Relaxed structures: Im-3m Fe(110) on Im-3m W(110)

4 cells of Fe(110) on 3 of W(110), with [001] along [1-1-1]; the film is strained by −4.2% and −4.2% in the plane and +4.6% along its normal. The learned potential PET-MAD placed the film on the substrate, for up to three pairs of terminations. DFT then relaxed up to 6 Å on each side of the interface, with the rest of the substrate held and the rest of the film rigid, and the same atoms of each slab alone.

The interface (Fe24W18), relaxed in r2SCAN+rVV10:
42
Lattice="2.7356 0 0 0 7.7376 0 0 0 38.4" pbc="T T F"
W 0.913 1.292 7.248
W 0.001 3.872 7.248
W 1.825 6.451 7.248
W 0.001 0.001 9.399
W 1.825 2.58 9.399
W 0.913 5.16 9.399
W 0.912 1.29 11.627
W 0 3.869 11.627
W 1.824 6.448 11.627
W 0 0.001 13.865
W 1.822 2.581 13.865
W 0.913 5.16 13.865
W 0.915 1.295 16.101
W 0 3.872 16.109
W 1.821 6.448 16.101
W 2.735 0.003 18.33
W 1.862 2.602 18.347
W 0.875 5.144 18.347
Fe 2.011 0.988 20.587
Fe 0.652 2.917 20.597
Fe 2.091 4.838 20.597
Fe 0.735 6.767 20.587
Fe 0.688 0.972 22.689
Fe 2.055 2.906 22.675
Fe 0.69 4.847 22.675
Fe 2.057 6.782 22.689
Fe 2.059 0.975 24.772
Fe 0.69 2.91 24.766
Fe 2.055 4.843 24.766
Fe 0.687 6.778 24.772
Fe 0.689 0.975 26.847
Fe 2.057 2.909 26.847
Fe 0.689 4.844 26.847
Fe 2.057 6.778 26.847
Fe 2.057 0.975 28.958
Fe 0.689 2.909 28.958
Fe 2.057 4.844 28.958
Fe 0.689 6.778 28.958
Fe 0.689 0.975 31.07
Fe 2.057 2.909 31.07
Fe 0.689 4.844 31.07
Fe 2.057 6.778 31.07

The strained slab of Im-3m Fe(110) alone (Fe24), relaxed in r2SCAN+rVV10:
24
Lattice="2.7356 0 0 0 7.7376 0 0 0 24" pbc="T T F"
Fe 2.058 0.975 6.797
Fe 0.69 2.909 6.797
Fe 2.058 4.844 6.797
Fe 0.69 6.778 6.797
Fe 0.69 0.975 8.871
Fe 2.058 2.909 8.871
Fe 0.69 4.844 8.871
Fe 2.058 6.778 8.871
Fe 2.058 0.975 10.96
Fe 0.69 2.909 10.96
Fe 2.058 4.844 10.96
Fe 0.69 6.778 10.96
Fe 0.69 0.975 13.056
Fe 2.058 2.91 13.056
Fe 0.69 4.844 13.056
Fe 2.058 6.778 13.056
Fe 2.058 0.975 15.167
Fe 0.69 2.91 15.167
Fe 2.058 4.844 15.167
Fe 0.69 6.778 15.167
Fe 0.69 0.975 17.279
Fe 2.058 2.91 17.279
Fe 0.69 4.844 17.279
Fe 2.058 6.778 17.279
